Relaxed structures from a DFT study of an interstitial O2 molecule in amorphous Ga-Zn oxide (Ga:Zn = 2:1)

They can include metastable forms and reference structures, such as a clean host or a free molecule. Learned potentials proposed many of the starting structures, and made any amorphous part.

A periodic cell (Ga48O98Zn24, charge -2), relaxed in HSE06:
170
Lattice="12.8389 0 0 0 12.8389 0 0 0 12.8389" pbc="T T T"
O 1.3 3.936 0.114
O 3.89 4.526 0.05
Zn 9.323 7.799 0.075
O 11.309 10.804 0.218
Ga 12.338 3.913 0.309
Zn 4.566 8.158 0.26
O 11.826 2.129 0.446
O 0.737 12.568 0.443
O 5.304 12.421 0.474
O 5.902 9.599 0.612
O 7.035 4.514 0.712
O 5.366 6.447 0.734
Ga 10.094 1.362 0.891
Zn 3.33 12.095 0.851
O 9.27 12.478 0.925
Zn 2.727 2.818 0.973
Ga 7.268 2.804 1.322
O 7.818 7.668 1.341
O 3.191 8.982 1.284
Ga 11.952 6.65 1.354
O 10.829 8.08 1.387
Ga 1.429 8.767 1.462
Ga 12.821 0.973 1.553
O 9.035 2.611 1.73
O 11.572 4.869 1.711
Ga 11.395 9.812 1.757
Ga 4.301 5.406 1.919
Ga 7.166 6 1.865
Ga 6.997 9.146 2.033
O 0.769 7.096 2.069
O 1.351 1.929 2.232
O 0.323 10.002 2.366
O 7.441 10.913 2.389
Zn 5.811 12.043 2.401
O 11.223 0.72 2.459
O 3.673 3.679 2.467
Zn 10.001 4.077 2.635
Ga 9.035 11.77 2.635
O 3.841 11.633 2.705
O 8.806 5.595 2.76
O 6.392 2.307 2.897
Zn 3.963 9.591 2.951
O 10.278 10.501 3.025
O 5.87 5.481 3.075
O 3.338 6.402 3.146
Ga 1.584 6.104 3.42
O 5.721 8.887 3.409
Ga 4.829 2.945 3.681
O 8.799 0.353 3.832
Ga 1.892 2.604 3.825
O 1.255 4.39 4.001
O 2.411 9.344 4.029
Ga 10.486 1.276 4.078
O 8.364 8.387 4.114
Ga 1.024 10.544 4.075
O 3.494 1.667 4.167
Ga 9.135 6.703 4.158
O 5.754 12.819 4.17
Ga 7.14 1.16 4.279
O 10.216 3.052 4.273
Ga 3.599 12.638 4.303
O 10.827 7.425 4.373
O 1.66 12.264 4.366
Zn 4.915 5.931 4.678
Zn 10.252 9.387 4.663
Ga 6.781 8.778 4.915
O 0.887 6.849 4.953
O 4.832 3.997 5.162
O 12.43 10.205 5.179
O 11.421 0.483 5.398
O 0.873 2.349 5.362
Zn 2.432 8.017 5.397
Zn 0.498 0.454 5.633
O 7.334 2.362 5.61
Zn 8.873 3.587 5.563
O 8.74 5.593 5.608
Ga 12.027 6.804 5.57
Ga 0.565 4.116 5.76
O 6.412 7.267 5.981
O 6.789 10.26 5.978
O 3.782 6.759 6.067
O 3.932 12.075 6.108
O 11.794 5.036 6.154
O 9.823 10.389 6.214
Zn 10.758 11.942 6.426
Zn 5.738 3.224 6.594
O 1.731 9.03 6.801
Ga 0.018 9.521 6.812
Ga 5.382 11.097 6.809
Ga 7.886 6.541 6.931
O 11.868 7.93 7.044
O 1.575 4.713 7.152
Ga 3.191 5.565 7.333
Zn 5.043 7.843 7.256
O 8.865 8.048 7.261
Zn 8.303 10.007 7.255
O 1.245 0.081 7.378
O 9.606 3.362 7.41
Ga 3.063 0.056 7.548
O 4.587 9.635 7.561
Ga 10.907 4.579 7.798
O 3.86 1.575 8.047
O 4.327 4.31 7.966
Zn 2.744 9.725 8.145
O 5.982 12.254 8.098
Ga 10.433 7.806 8.182
O 6.582 2.91 8.288
O 0.005 10.537 8.303
O 10.929 12.26 8.316
O 7.526 5.548 8.402
Zn 5.647 1.274 8.747
Ga 8.358 2.888 8.676
O 12.391 4.073 8.727
O 2.411 6.535 8.709
O 10.242 6.053 8.777
Ga 0.944 5.354 8.989
O 5.022 6.93 8.967
O 2.813 11.605 9.012
Zn 3.279 3.049 9.136
Zn 5.843 4.794 9.082
O 7.882 10.525 9.093
Ga 0.924 12.136 9.069
O 8.423 1.161 9.402
O 10.478 9.166 9.454
Ga 11.398 10.815 9.483
Ga 10.083 0.421 9.565
Zn 0.113 2.456 9.606
Ga 6.58 11.683 9.77
O 11.117 1.892 9.863
O 12.731 6.637 9.898
O 7.901 7.837 9.914
O 1.224 0.977 9.992
O 2.629 9.1 9.997
O 8.891 3.95 10.134
O 1.89 4.071 10.098
Ga 8.529 5.868 10.059
Ga 3.413 7.401 10.061
Ga 8.771 9.408 10.241
Ga 6.195 7.451 10.329
O 5.857 0.534 10.534
Ga 3.443 10.636 10.603
O 0.022 11.377 10.59
O 10.164 11.753 10.665
O 5.394 3.806 10.792
O 5.278 10.716 10.752
O 4.385 2.786 10.854
Ga 10.188 2.975 11.014
O 6.763 5.809 10.993
Ga 11.404 5.998 11.017
O 4.782 8.058 11.225
Zn 7.705 0.99 11.408
O 9.694 6.503 11.443
Zn 0.819 7.675 11.402
O 11.438 4.19 11.538
O 2.47 6.608 11.491
O 7.63 11.767 11.595
Zn 1.811 0.49 11.716
Ga 2.403 4.809 11.768
O 9.423 1.676 12.015
O 2.612 11.459 11.979
Ga 5 1.261 12.065
O 8.988 9.534 12.053
Ga 5.694 4.968 12.302
Ga 9.549 11.297 12.331
Ga 0.233 10.986 12.375
Ga 6.127 11.048 12.413
O 12.46 6.456 12.466
O 0.723 9.197 12.619
O 6.56 1.943 12.739
O 3.287 1.227 12.815
